Relaxed point defects in Sr2HfO4 (Pbam)

Each is one defect in a periodic cell, named by the atoms that it adds and removes. Nearby atoms may have rearranged, and its site needn't be the most stable one. Unless it was free, the lattice is the bulk crystal's, which may come from another functional.

One O vacancy (Hf12O47Sr24, charge +2), loosely relaxed in r2SCAN:
83
Lattice="6.0471 0 10.0577 -6.0471 0 10.0577 6.0471 -10.2484 0" pbc="T T T"
O 5.332 -8.401 1.638
O 0.854 -1.776 1.632
Hf 3.039 -5.133 1.687
Hf -0.207 -0.082 1.927
O 1.753 -4.649 3.345
O 7.249 -9.781 3.367
Sr 3.401 -8.364 3.367
O 4.305 -5.624 3.351
Sr 2.627 -1.829 3.364
O -1.406 -0.5 3.407
O 5.24 -8.369 5.038
O 2.225 -7.018 5.034
Hf 3.025 -5.132 5.027
O 3.827 -3.254 5.025
O 0.757 -1.882 5.017
Hf 6.058 -10.233 5.155
O 7.328 -9.783 6.71
Sr 3.415 -8.412 6.712
Sr 0.408 -6.99 6.699
Sr 6.441 -6.944 6.705
O 4.302 -5.599 6.706
O 1.757 -4.646 6.713
Sr -0.404 -3.306 6.706
Sr 5.658 -3.325 6.692
Sr 2.57 -1.918 6.699
O -1.289 -0.453 6.737
Hf 6.048 -10.237 8.414
O 5.295 -8.333 8.373
O 2.227 -7.021 8.406
O 8.305 -7.016 8.381
Hf 3.034 -5.118 8.371
O -2.206 -3.249 8.366
O 3.852 -3.235 8.385
O 0.78 -1.877 8.399
O 7.336 -9.784 10.054
Sr 9.508 -8.411 10.052
Sr 3.572 -8.239 10.055
Sr 6.521 -6.92 10.054
Sr 0.386 -6.847 10.054
O -1.738 -5.595 10.054
O 4.306 -5.635 10.053
O 1.767 -4.63 10.054
O 7.817 -4.615 10.055
Sr -0.36 -3.302 10.054
Sr 5.675 -3.24 10.052
Sr -3.342 -1.963 10.054
Sr 2.64 -1.832 10.054
O -1.326 -0.405 10.054
O 4.901 -0.448 10.054
Hf 6.045 -10.236 11.697
O 5.296 -8.332 11.736
O 2.227 -7.02 11.703
O 8.305 -7.018 11.726
Hf 3.034 -5.118 11.736
O -2.207 -3.25 11.744
O 3.852 -3.236 11.723
O 0.78 -1.876 11.71
O 7.327 -9.785 13.398
Sr 3.415 -8.414 13.396
Sr 0.408 -6.992 13.41
Sr 6.441 -6.943 13.404
O 4.301 -5.599 13.401
O 1.757 -4.646 13.396
Sr -0.403 -3.308 13.402
Sr 5.656 -3.325 13.419
Sr 2.573 -1.919 13.409
O -1.288 -0.453 13.372
Hf 6.058 -10.23 14.958
O 5.239 -8.367 15.069
O 2.225 -7.018 15.074
Hf 3.025 -5.131 15.082
O 3.826 -3.255 15.084
O 0.757 -1.881 15.09
O 7.248 -9.782 16.737
Sr 3.403 -8.365 16.743
Sr 2.627 -1.831 16.745
O -1.408 -0.502 16.702
O 4.305 -5.624 16.756
O 1.753 -4.651 16.765
Hf -0.211 -0.08 18.183
Hf 3.04 -5.132 18.422
O 5.334 -8.399 18.47
O 0.855 -1.773 18.477

One O vacancy (Hf12O47Sr24, charge +1, atomic moments summing to 0.3 μB), loosely relaxed in r2SCAN:
83
Lattice="6.0471 0 10.0577 -6.0471 0 10.0577 6.0471 -10.2484 0" pbc="T T T"
O 5.288 -8.382 1.668
Hf 3.032 -5.126 1.679
O 0.812 -1.848 1.667
Hf -0.115 -0.051 1.844
O 4.304 -5.609 3.35
O 1.75 -4.653 3.347
O 7.277 -9.78 3.393
Sr 3.41 -8.376 3.365
Sr 2.621 -1.834 3.354
O -1.34 -0.484 3.366
O 5.238 -8.37 5.044
O 2.224 -7.013 5.033
Hf 3.024 -5.127 5.027
O 3.822 -3.245 5.021
O 0.769 -1.888 5.026
Hf 6.061 -10.238 5.121
O 7.333 -9.782 6.703
Sr 3.408 -8.418 6.721
Sr 0.401 -6.977 6.696
Sr 6.437 -6.951 6.706
O 4.304 -5.59 6.704
O 1.753 -4.639 6.705
Sr -0.406 -3.295 6.708
Sr 5.655 -3.314 6.691
Sr 2.597 -1.888 6.696
O -1.283 -0.465 6.733
Hf 6.052 -10.246 8.406
O 5.28 -8.35 8.379
O 2.227 -7 8.386
O 8.291 -7.012 8.378
Hf 3.03 -5.114 8.376
O -2.221 -3.239 8.376
O 3.838 -3.229 8.381
O 0.797 -1.883 8.389
O 7.348 -9.781 10.054
Sr 9.502 -8.4 10.054
Sr 3.501 -8.311 10.054
Sr 0.396 -6.915 10.054
Sr 6.489 -6.938 10.054
O -1.738 -5.6 10.054
O 4.304 -5.615 10.053
O 1.756 -4.636 10.054
O 7.805 -4.636 10.055
Sr -0.377 -3.291 10.054
Sr 5.668 -3.261 10.054
Sr -3.387 -1.885 10.054
Sr 2.642 -1.834 10.054
O -1.269 -0.457 10.054
O 4.88 -0.45 10.055
Hf 6.051 -10.246 11.703
O 5.28 -8.35 11.728
O 2.227 -6.999 11.721
O 8.291 -7.012 11.73
Hf 3.03 -5.113 11.731
O -2.221 -3.239 11.733
O 3.838 -3.228 11.727
O 0.797 -1.883 11.72
O 7.332 -9.783 13.405
Sr 3.408 -8.42 13.387
Sr 0.401 -6.977 13.412
Sr 6.437 -6.95 13.403
O 4.303 -5.59 13.403
O 1.754 -4.639 13.404
Sr -0.405 -3.296 13.4
Sr 5.655 -3.314 13.418
Sr 2.598 -1.889 13.411
O -1.283 -0.465 13.376
Hf 6.06 -10.237 14.99
O 5.238 -8.369 15.064
O 2.224 -7.012 15.075
Hf 3.024 -5.127 15.082
O 3.821 -3.244 15.088
O 0.769 -1.887 15.082
O 7.277 -9.78 16.714
Sr 3.411 -8.376 16.743
O -1.339 -0.485 16.744
O 4.304 -5.61 16.758
O 1.75 -4.654 16.763
Sr 2.621 -1.835 16.756
Hf -0.115 -0.05 18.267
O 5.288 -8.382 18.44
Hf 3.033 -5.126 18.43
O 0.812 -1.848 18.442

One Hf vacancy (Hf11O48Sr24, charge -4), loosely relaxed in r2SCAN:
83
Lattice="6.0471 0 10.0577 -6.0471 0 10.0577 6.0471 -10.2484 0" pbc="T T T"
O 5.12 -8.033 1.673
Hf 3.023 -5.121 1.673
O 0.928 -2.21 1.674
Sr 3.511 -8.51 3.346
Sr 2.537 -1.739 3.345
O 4.314 -5.532 3.385
O 1.731 -4.714 3.386
O 7.598 -9.748 3.918
O -1.547 -0.497 3.915
O 2.274 -7.028 5.028
Hf 3.023 -5.122 5.011
O 3.774 -3.217 5.03
Hf 6.045 -10.246 5.066
O 5.278 -8.312 5.115
O 0.773 -1.93 5.116
Sr 3.41 -8.474 6.724
Sr 0.418 -6.963 6.676
Sr 6.465 -6.963 6.727
O 4.322 -5.57 6.709
O 1.724 -4.673 6.71
Sr -0.418 -3.279 6.726
Sr 5.63 -3.278 6.677
Sr 2.639 -1.772 6.73
O 7.343 -9.778 6.895
O -1.297 -0.467 6.899
O 2.26 -6.996 8.342
O 3.787 -3.252 8.344
Hf 6.047 -10.246 8.42
O 5.272 -8.33 8.415
O 8.321 -7.028 8.374
Hf 3.022 -5.124 8.369
O -2.275 -3.216 8.374
O 0.774 -1.914 8.417
O 1.547 -9.748 9.488
O 4.496 -0.496 9.487
Sr 3.446 -8.386 10.044
O -1.732 -5.532 10.017
O 7.778 -4.714 10.018
Sr 2.603 -1.857 10.044
O 7.334 -9.78 10.111
Sr 9.559 -8.509 10.057
Sr 0.394 -7.054 10.059
Sr 6.497 -6.965 10.06
O 4.308 -5.583 10.058
O 1.74 -4.66 10.06
Sr -0.45 -3.282 10.061
Sr 5.654 -3.186 10.059
Sr -3.513 -1.739 10.059
O -1.289 -0.465 10.112
Hf 6.046 -10.244 11.728
O 5.283 -8.334 11.73
O 2.254 -7.016 11.731
O 8.271 -6.996 11.731
Hf 3.024 -5.124 11.73
O -2.223 -3.248 11.731
O 3.793 -3.231 11.731
O 0.763 -1.909 11.73
O 7.332 -9.781 13.347
O -1.286 -0.465 13.348
Sr 3.448 -8.385 13.417
Sr 0.395 -7.054 13.402
Sr 6.496 -6.964 13.4
O 4.307 -5.583 13.401
O 1.741 -4.66 13.402
Sr -0.449 -3.283 13.4
Sr 5.653 -3.187 13.403
Sr 2.605 -1.856 13.416
Hf 6.047 -10.245 15.042
O 5.273 -8.329 15.045
O 0.774 -1.913 15.043
O 2.261 -6.995 15.118
Hf 3.024 -5.123 15.092
O 3.787 -3.25 15.118
O 7.341 -9.778 16.567
O -1.296 -0.467 16.564
Sr 3.412 -8.473 16.737
Sr 2.637 -1.772 16.733
O 4.323 -5.571 16.751
O 1.724 -4.673 16.751
O 5.278 -8.312 18.346
O 0.771 -1.93 18.346
Hf 6.044 -10.247 18.397
Hf 3.022 -5.122 18.45

One interstitial O atom (Hf12O49Sr24, charge -2), relaxed in r2SCAN:
85
Lattice="6.0471 0 10.0577 -6.0471 0 10.0577 6.0471 -10.2484 0" pbc="T T T"
Hf 6.063 -10.212 1.673
O 5.261 -8.321 1.674
Hf 3.032 -5.107 1.674
O 0.76 -1.873 1.675
O 1.751 -4.661 3.346
Sr 2.648 -1.749 3.308
O -1.304 -0.458 3.313
O 7.235 -9.689 3.373
Sr 3.45 -8.379 3.359
O 4.31 -5.593 3.359
Hf 6.016 -10.245 4.993
O 5.244 -8.327 5.033
Hf 3.029 -5.11 5.025
O 3.833 -3.245 5.035
O 0.789 -1.885 4.981
O 2.238 -6.987 5.054
O 7.366 -9.774 6.562
O -1.282 -0.476 6.611
Sr 3.428 -8.431 6.704
Sr 0.403 -6.953 6.715
Sr 6.452 -6.954 6.691
O 4.317 -5.577 6.718
O 1.752 -4.648 6.704
Sr -0.389 -3.264 6.667
Sr 5.657 -3.267 6.738
Sr 2.658 -1.828 6.655
Hf 6.173 -10.237 8.307
O 5.264 -8.37 8.349
O 0.865 -1.928 8.282
O 2.24 -6.995 8.381
O 8.285 -6.99 8.353
Hf 3.037 -5.114 8.385
O -2.215 -3.247 8.37
O 3.812 -3.224 8.4
O 7.505 -9.744 9.719
O -1.14 -0.654 9.759
O 1.186 -9.687 10.033
Sr 9.493 -8.383 10.049
Sr 6.472 -7.035 10.042
O -1.736 -5.593 10.046
Sr -0.384 -3.266 10.004
Sr 3.397 -8.48 10.069
Sr 0.418 -6.974 10.055
O 4.325 -5.588 10.062
O 1.748 -4.661 10.064
O 7.797 -4.661 10.06
Sr 5.642 -3.27 10.074
Sr -3.403 -1.75 10.097
Sr 2.583 -1.766 10.057
O 4.739 -0.458 10.096
O 5.4 -8.437 11.733
O 2.26 -7.012 11.731
O 8.297 -6.997 11.732
Hf 3.035 -5.118 11.732
O -2.185 -3.241 11.732
O 3.786 -3.22 11.733
O 0.688 -1.817 11.733
Hf -0.597 -0.19 11.726
O -2.606 -0.099 11.73
Sr 3.401 -8.482 13.393
Sr 0.421 -6.973 13.409
Sr 6.472 -7.033 13.422
O 4.325 -5.588 13.4
O 1.749 -4.661 13.401
Sr 5.643 -3.27 13.392
Sr 2.585 -1.762 13.41
Sr -0.384 -3.266 13.459
O -1.136 -0.646 13.699
O 7.52 -9.743 13.759
O 5.266 -8.37 15.114
O 2.241 -6.997 15.081
Hf 3.036 -5.116 15.079
O 3.812 -3.225 15.065
Hf 6.175 -10.236 15.155
O 0.862 -1.929 15.182
O 4.317 -5.577 16.744
Sr 3.43 -8.428 16.758
O 1.752 -4.649 16.761
Sr 2.657 -1.827 16.808
O 7.363 -9.775 16.905
O -1.284 -0.475 16.855
O 5.241 -8.328 18.431
Hf 3.029 -5.112 18.439
Hf 6.015 -10.245 18.472
O 0.786 -1.887 18.483

One interstitial O atom (Hf12O49Sr24, charge -1, atomic moments summing to 0.9 μB), loosely relaxed in r2SCAN:
85
Lattice="6.0471 0 10.0577 -6.0471 0 10.0577 6.0471 -10.2484 0" pbc="T T T"
Hf 6.049 -10.228 1.675
O 5.235 -8.348 1.674
Hf 3.035 -5.132 1.674
O 0.765 -1.88 1.674
O 7.275 -9.729 3.348
O 1.752 -4.66 3.348
Sr 2.634 -1.828 3.324
O -1.303 -0.466 3.346
Sr 3.407 -8.423 3.353
O 4.31 -5.603 3.362
Hf 6.036 -10.243 5.004
O 5.25 -8.344 5.023
O 2.241 -7.015 5.041
Hf 3.033 -5.126 5.027
O 3.828 -3.252 5.036
O 0.796 -1.88 5.003
O 7.368 -9.76 6.639
Sr 3.45 -8.398 6.721
Sr 0.414 -6.951 6.717
Sr 6.462 -6.949 6.688
O 4.311 -5.59 6.713
O 1.745 -4.658 6.705
Sr -0.384 -3.263 6.687
Sr 5.663 -3.264 6.719
Sr 2.655 -1.821 6.666
O -1.261 -0.46 6.653
Hf 6.129 -10.22 8.337
O 0.847 -1.889 8.325
O 5.284 -8.342 8.361
O 2.243 -7 8.392
O 8.289 -7.016 8.365
Hf 3.033 -5.114 8.385
O -2.22 -3.252 8.371
O 3.815 -3.222 8.384
O -1.235 -0.556 9.803
O 7.311 -9.784 10.015
O -1.736 -5.602 10.043
Sr -0.397 -3.277 10.021
O 1.231 -9.73 10.059
Sr 3.428 -8.446 10.069
Sr 9.455 -8.423 10.054
Sr 0.409 -6.979 10.059
Sr 6.462 -6.972 10.05
O 4.315 -5.573 10.06
O 7.798 -4.661 10.06
O 1.745 -4.648 10.058
Sr 5.643 -3.271 10.06
Sr -3.41 -1.826 10.084
Sr 2.59 -1.814 10.063
O 4.744 -0.466 10.061
O 5.342 -8.32 11.731
O 2.249 -7.01 11.732
O 8.299 -7.016 11.732
Hf 3.03 -5.118 11.731
O -2.195 -3.271 11.732
O 3.799 -3.222 11.732
O 0.713 -1.871 11.732
O -2.343 -0.191 11.74
Hf -0.242 -0.058 11.727
O 7.311 -9.784 13.449
Sr 3.427 -8.446 13.395
Sr 0.409 -6.978 13.405
Sr 6.461 -6.972 13.413
O 4.314 -5.572 13.403
O 1.746 -4.648 13.406
Sr -0.397 -3.277 13.442
Sr 5.641 -3.271 13.403
Sr 2.591 -1.813 13.4
O -1.234 -0.559 13.659
Hf 6.13 -10.218 15.127
O 5.283 -8.342 15.101
O 2.243 -7.001 15.072
Hf 3.031 -5.115 15.079
O 3.814 -3.223 15.08
O 0.846 -1.887 15.139
Sr 3.451 -8.399 16.743
O 7.367 -9.761 16.822
O 4.311 -5.589 16.751
O 1.746 -4.657 16.762
Sr 2.656 -1.822 16.797
O -1.26 -0.461 16.814
O 5.25 -8.343 18.441
Hf 3.031 -5.127 18.438
Hf 6.036 -10.242 18.461
O 0.797 -1.879 18.461

One interstitial Sr atom (Hf12O48Sr25, charge +2), loosely relaxed in r2SCAN:
85
Lattice="6.0471 0 10.0577 -6.0471 0 10.0577 6.0471 -10.2484 0" pbc="T T T"
O 5.261 -8.371 1.674
Hf 3.089 -5.156 1.673
O 0.879 -1.841 1.674
Hf -0.141 -0.041 1.675
O 7.373 -9.765 3.345
O 4.329 -5.609 3.335
O -1.277 -0.477 3.339
Sr 3.448 -8.413 3.358
O 1.783 -4.636 3.372
Sr 2.526 -2.182 3.51
Hf 6.103 -10.225 5.044
O 5.27 -8.363 5.02
O 2.257 -7.03 5.026
Hf 3.083 -5.178 5.063
O 3.875 -3.292 5.074
O 0.749 -1.897 5.054
O 7.347 -9.791 6.687
Sr 3.434 -8.426 6.687
Sr 0.404 -6.947 6.696
Sr 6.451 -6.947 6.708
O 4.313 -5.609 6.726
O 1.769 -4.633 6.678
Sr -0.37 -3.296 6.698
Sr 5.678 -3.296 6.707
Sr 2.65 -1.81 6.718
O -1.265 -0.446 6.716
O 2.202 -6.948 8.33
Hf 2.997 -5.067 8.344
O -2.171 -3.293 8.331
O 5.328 -8.342 8.354
O 8.305 -7.031 8.379
O 3.824 -3.212 8.379
O 0.812 -1.874 8.383
Hf -0.02 -0.011 8.36
Sr 3.547 -8.054 9.895
Sr -3.523 -2.188 9.895
Sr 9.497 -8.413 10.048
O 4.297 -5.6 10.037
O 7.828 -4.637 10.035
Sr 2.634 -1.827 10.047
O 1.326 -9.765 10.059
O 7.359 -9.759 10.065
Sr 0.411 -6.977 10.059
Sr 6.519 -6.935 10.051
O -1.718 -5.61 10.069
O 1.75 -4.627 10.065
Sr -0.38 -3.254 10.061
Sr 5.606 -3.305 10.054
O -1.284 -0.482 10.058
O 4.771 -0.477 10.068
Hf 6.224 -10.197 11.73
O 5.195 -8.401 11.731
O 2.277 -7.018 11.732
O 8.294 -7.012 11.731
Hf 2.987 -5.081 11.732
O -2.248 -3.218 11.732
O 3.832 -3.227 11.731
O 0.825 -1.865 11.732
Sr -2.997 -0.009 11.73
O 7.357 -9.761 13.397
Sr 0.41 -6.976 13.404
Sr 6.519 -6.934 13.412
O 4.297 -5.601 13.424
O 1.75 -4.627 13.398
Sr -0.38 -3.255 13.403
Sr 5.607 -3.305 13.409
Sr 2.635 -1.828 13.416
O -1.282 -0.481 13.405
Sr 3.546 -8.059 13.569
O 5.327 -8.341 15.108
O 2.203 -6.948 15.132
Hf 2.999 -5.066 15.118
O 3.824 -3.211 15.085
O 0.811 -1.873 15.08
Hf -0.023 -0.01 15.106
O 4.311 -5.61 16.737
Sr 2.65 -1.811 16.746
O -1.265 -0.447 16.75
O 7.348 -9.791 16.775
Sr 3.434 -8.429 16.775
O 1.77 -4.633 16.786
Hf 6.104 -10.224 18.419
O 5.27 -8.362 18.442
Hf 3.082 -5.177 18.402
O 0.749 -1.896 18.409

One interstitial Hf atom (Hf13O48Sr24, charge +4), loosely relaxed in r2SCAN:
85
Lattice="6.0471 0 10.0577 -6.0471 0 10.0577 6.0471 -10.2484 0" pbc="T T T"
O 5.474 -8.352 1.528
Hf 3.047 -5.141 1.711
O 0.804 -1.944 1.694
Hf -0.068 -0.184 1.831
O 7.306 -9.824 3.335
Sr 3.437 -8.408 3.344
O 4.286 -5.611 3.386
O 1.737 -4.7 3.42
Sr 2.651 -1.861 3.39
O -1.316 -0.475 3.351
O 5.259 -8.381 5.017
O 2.308 -7.091 5.026
Hf 3.002 -5.163 5.032
O 0.806 -1.879 5.008
Hf 6.113 -10.228 5.084
O 3.819 -3.298 5.082
Sr 0.54 -7.302 6.549
Sr -0.424 -3.124 6.631
O 7.381 -9.777 6.693
Sr 3.511 -8.477 6.723
Sr 6.457 -6.975 6.684
Sr 5.662 -3.362 6.703
Sr 2.641 -1.871 6.716
O -1.224 -0.488 6.72
O 4.263 -5.689 6.783
O 1.681 -4.776 6.816
Hf 6.161 -10.235 8.392
O 5.339 -8.361 8.36
O 8.277 -7.009 8.392
Hf 3.111 -5.137 8.405
O -2.159 -3.295 8.41
O 3.856 -3.296 8.391
O 0.829 -1.887 8.39
Sr -0.04 -5.439 8.633
O 1.992 -7.051 8.672
O 7.396 -9.769 10.071
O 1.457 -9.739 10.13
Sr 3.755 -8.422 10.067
Sr 9.497 -8.324 10.074
Sr 6.512 -6.926 10.082
O 4.266 -5.673 10.079
O -1.803 -5.646 10.12
O 7.761 -4.646 10.067
O 1.749 -4.527 10.062
Sr 5.652 -3.324 10.086
Sr -3.409 -1.85 10.085
Sr 2.673 -1.854 10.072
O -1.187 -0.478 10.083
O 4.853 -0.481 10.069
Hf 0.807 -7.927 10.183
Sr -0.444 -2.963 10.202
O 2.065 -7.096 11.558
Hf 2.964 -5.096 11.713
Hf 6.152 -10.216 11.762
O 5.329 -8.352 11.781
O 8.294 -7.025 11.76
O 3.826 -3.293 11.751
O -2.26 -3.239 11.78
O 0.872 -1.845 11.803
Sr 3.404 -8.443 13.388
Sr 6.446 -6.956 13.417
Sr 0.375 -6.914 13.42
O 4.249 -5.671 13.376
O 1.741 -4.709 13.41
Sr 5.664 -3.388 13.43
Sr -0.394 -3.313 13.441
O -1.243 -0.5 13.4
O 7.356 -9.78 13.474
Sr 2.641 -1.884 13.458
Hf -0.004 -0.052 15.003
O 5.208 -8.433 15.066
O 2.24 -7.053 15.08
Hf 3.057 -5.184 15.053
O 3.816 -3.294 15.089
O 0.778 -1.916 15.132
O 7.288 -9.774 16.799
Sr 3.428 -8.351 16.783
O 4.331 -5.67 16.838
O 1.741 -4.672 16.764
Sr 2.636 -1.852 16.765
O -1.323 -0.45 16.84
Hf 2.871 -5.083 18.435
Hf -0.071 -0.145 18.351
O 0.817 -1.903 18.457
O 5.523 -8.261 18.69

O in place of one Sr atom (Hf12O49Sr23, charge -2), loosely relaxed in r2SCAN:
84
Lattice="6.0471 0 10.0577 -6.0471 0 10.0577 6.0471 -10.2484 0" pbc="T T T"
O 0.837 -1.987 1.696
Hf 0.025 -0.086 1.653
O 5.202 -8.562 1.802
Hf 2.96 -5.079 1.847
O 7.367 -9.846 3.345
Sr 3.387 -8.45 3.371
O 4.267 -5.577 3.445
O 1.711 -4.645 3.426
Sr 2.631 -1.823 3.383
O -1.245 -0.594 3.394
O 5.255 -8.383 4.979
O 3.789 -3.234 5.035
Hf 0.004 -0.015 5.01
O 2.19 -7.003 5.106
Hf 3.022 -5.138 5.131
O 0.808 -1.905 5.061
Sr 6.427 -6.978 6.613
O 7.328 -9.799 6.699
Sr 3.428 -8.431 6.698
O 4.348 -5.558 6.685
Sr -0.408 -3.29 6.708
Sr 5.637 -3.268 6.671
Sr 2.615 -1.866 6.733
O -1.273 -0.486 6.696
O 1.767 -4.605 6.778
Sr 0.364 -6.93 7.017
O 2.376 -6.992 8.331
O 8.275 -6.984 8.317
O -2.239 -3.222 8.344
O 5.258 -8.373 8.358
Hf 3.055 -5.114 8.435
O 3.887 -3.218 8.38
O 0.78 -1.905 8.402
Hf -0.009 -0.007 8.401
O -1.287 -5.736 9.297
O 1.321 -9.936 10.055
O 7.305 -9.756 10.055
Sr 3.276 -8.35 10.056
Sr 9.868 -8.011 10.057
Sr 6.517 -7.092 10.055
O 4.395 -5.594 10.056
O 7.986 -4.702 10.056
O 1.916 -4.491 10.056
Sr -0.346 -3.462 10.057
Sr 5.706 -3.342 10.055
Sr -3.37 -1.875 10.055
Sr 2.647 -1.825 10.056
O 4.839 -0.582 10.057
O -1.287 -0.466 10.055
O -1.29 -5.736 10.816
Hf 3.057 -5.11 11.673
O 3.888 -3.216 11.733
O 0.78 -1.905 11.711
Hf -0.009 -0.006 11.709
O 5.257 -8.373 11.753
O 2.378 -6.99 11.784
O 8.273 -6.98 11.794
O -2.241 -3.219 11.768
Sr 0.361 -6.929 13.095
O 1.766 -4.605 13.333
O 7.328 -9.8 13.411
Sr 3.428 -8.434 13.415
O 4.348 -5.557 13.425
Sr -0.411 -3.288 13.403
Sr 5.637 -3.264 13.442
Sr 2.617 -1.868 13.38
O -1.272 -0.487 13.416
Sr 6.428 -6.98 13.497
O 2.19 -7.004 15.004
Hf 3.02 -5.139 14.979
O 5.256 -8.38 15.133
O 3.789 -3.235 15.079
O 0.807 -1.904 15.052
Hf 0.002 -0.013 15.1
Sr 3.388 -8.452 16.738
O 4.267 -5.579 16.665
O 1.711 -4.646 16.689
Sr 2.632 -1.824 16.732
O -1.242 -0.597 16.719
O 7.365 -9.845 16.765
O 5.2 -8.56 18.308
Hf 2.958 -5.081 18.265
O 0.836 -1.985 18.415
Hf 0.023 -0.084 18.459

O in place of one Sr atom (Hf12O49Sr23, charge -4), loosely relaxed in r2SCAN:
84
Lattice="6.0471 0 10.0577 -6.0471 0 10.0577 6.0471 -10.2484 0" pbc="T T T"
Hf 2.798 -5.024 1.702
O 0.867 -1.987 1.71
Hf 0.008 -0.125 1.66
O 5.152 -8.631 1.835
O 7.363 -9.895 3.348
O 4.22 -5.545 3.309
Sr 3.378 -8.429 3.357
Sr 2.618 -1.84 3.392
O -1.24 -0.639 3.4
O 1.654 -4.628 3.457
O 5.192 -8.45 5.01
O 3.78 -3.225 5.014
Hf -0.005 -0.024 5.006
O 2.249 -7.005 5.081
Hf 3.018 -5.142 5.065
O 0.799 -1.923 5.079
Sr 6.407 -6.982 6.522
O 4.392 -5.501 6.625
Sr 5.636 -3.26 6.642
O 7.324 -9.825 6.692
Sr 3.386 -8.465 6.675
Sr -0.443 -3.277 6.725
Sr 2.594 -1.88 6.732
O -1.282 -0.534 6.708
O 1.792 -4.593 6.809
Sr 0.346 -6.742 7.625
O 5.277 -8.389 8.32
O 2.579 -6.977 8.301
O 8.246 -6.966 8.308
O 3.909 -3.167 8.328
Hf 3.16 -5.077 8.421
O -2.265 -3.217 8.357
O 0.747 -1.939 8.41
Hf -0.027 -0.029 8.407
O 0.086 -6.347 10.04
O 1.308 -9.921 10.057
O 7.268 -9.819 10.056
Sr 3.311 -8.342 10.054
Sr 10.105 -7.733 10.052
Sr 6.516 -7.113 10.054
O 4.468 -5.55 10.056
O -2.212 -5.377 10.057
O 7.528 -4.641 10.061
O 2.098 -4.377 10.06
Sr -0.31 -3.852 10.05
Sr 5.627 -3.218 10.056
Sr -3.338 -1.84 10.056
Sr 2.588 -1.835 10.058
O 4.868 -0.662 10.057
O -1.345 -0.387 10.058
Hf 3.171 -5.073 11.691
O 0.746 -1.938 11.705
Hf -0.027 -0.027 11.706
O 5.276 -8.387 11.792
O 2.578 -6.973 11.811
O 8.245 -6.967 11.803
O -2.265 -3.218 11.756
O 3.913 -3.163 11.787
Sr 0.336 -6.725 12.451
O 1.795 -4.594 13.307
O 7.325 -9.822 13.42
Sr 3.386 -8.462 13.441
Sr -0.442 -3.278 13.388
Sr 2.596 -1.877 13.381
O -1.281 -0.534 13.406
O 4.392 -5.502 13.485
Sr 5.637 -3.259 13.472
Sr 6.409 -6.984 13.589
O 2.254 -7.005 15.037
Hf 3.016 -5.139 15.044
O 0.798 -1.921 15.034
O 5.193 -8.445 15.107
O 3.78 -3.223 15.099
Hf -0.007 -0.021 15.107
O 1.655 -4.627 16.657
Sr 2.618 -1.84 16.723
O -1.24 -0.643 16.713
O 7.361 -9.894 16.765
Sr 3.374 -8.435 16.756
O 4.222 -5.543 16.808
O 5.149 -8.636 18.273
Hf 2.808 -5.025 18.404
O 0.866 -1.989 18.404
Hf 0.009 -0.126 18.455

O in place of one Sr atom (Hf12O49Sr23, charge -1, atomic moments summing to 0.9 μB), loosely relaxed in r2SCAN:
84
Lattice="6.0471 0 10.0577 -6.0471 0 10.0577 6.0471 -10.2484 0" pbc="T T T"
O 5.179 -8.515 1.74
O 0.837 -1.961 1.686
Hf 0.031 -0.047 1.651
Hf 2.907 -5.098 1.875
O 7.36 -9.815 3.333
Sr 3.41 -8.427 3.387
O 4.244 -5.604 3.422
O 1.684 -4.649 3.396
Sr 2.634 -1.822 3.361
O -1.24 -0.559 3.39
O 5.266 -8.374 4.981
O 3.788 -3.234 5.015
O 0.818 -1.895 5.046
Hf 0.015 -0.007 5.01
O 2.188 -6.997 5.101
Hf 3.034 -5.141 5.144
Sr 6.426 -6.995 6.62
O 7.335 -9.778 6.699
Sr 3.431 -8.426 6.702
O 4.342 -5.564 6.68
Sr -0.395 -3.295 6.699
Sr 5.625 -3.248 6.681
Sr 2.626 -1.846 6.721
O -1.264 -0.484 6.701
O 1.766 -4.614 6.767
Sr 0.379 -6.955 6.995
O 2.372 -6.986 8.333
O 8.291 -7.004 8.347
Hf 6.053 -10.246 8.387
O 5.257 -8.375 8.373
Hf 3.043 -5.11 8.445
O -2.196 -3.294 8.381
O 3.88 -3.216 8.376
O 0.802 -1.891 8.386
O -1.233 -5.768 9.366
O 1.325 -9.934 10.055
O 7.347 -9.75 10.055
Sr 9.624 -8.37 10.056
Sr 3.263 -8.345 10.056
Sr 6.48 -7.052 10.055
O 4.385 -5.586 10.056
O 7.966 -4.718 10.056
O 1.893 -4.49 10.056
Sr -0.303 -3.317 10.056
Sr 5.699 -3.328 10.056
Sr -3.377 -1.89 10.056
Sr 2.669 -1.847 10.056
O -1.247 -0.499 10.056
O 4.809 -0.536 10.056
O -1.231 -5.763 10.742
Hf 6.054 -10.246 11.724
O 5.258 -8.375 11.739
Hf 3.043 -5.11 11.667
O -2.197 -3.291 11.732
O 3.881 -3.216 11.736
O 0.802 -1.891 11.726
O 2.373 -6.987 11.782
O 8.292 -7.003 11.764
Sr 0.38 -6.954 13.116
O 1.766 -4.613 13.344
O 7.336 -9.778 13.412
Sr 3.431 -8.426 13.41
O 4.342 -5.563 13.43
Sr -0.396 -3.295 13.413
Sr 5.625 -3.246 13.431
Sr 2.625 -1.845 13.391
O -1.264 -0.484 13.412
Sr 6.425 -6.996 13.491
O 2.188 -6.998 15.01
Hf 3.033 -5.143 14.966
O 5.266 -8.376 15.13
O 3.788 -3.236 15.097
O 0.818 -1.897 15.066
Hf 0.017 -0.008 15.101
Sr 3.409 -8.427 16.724
O 4.244 -5.605 16.687
O 1.686 -4.649 16.718
O -1.239 -0.558 16.722
O 7.36 -9.815 16.778
Sr 2.634 -1.822 16.75
Hf 2.908 -5.1 18.237
O 5.177 -8.515 18.371
O 0.836 -1.961 18.426
Hf 0.03 -0.047 18.46
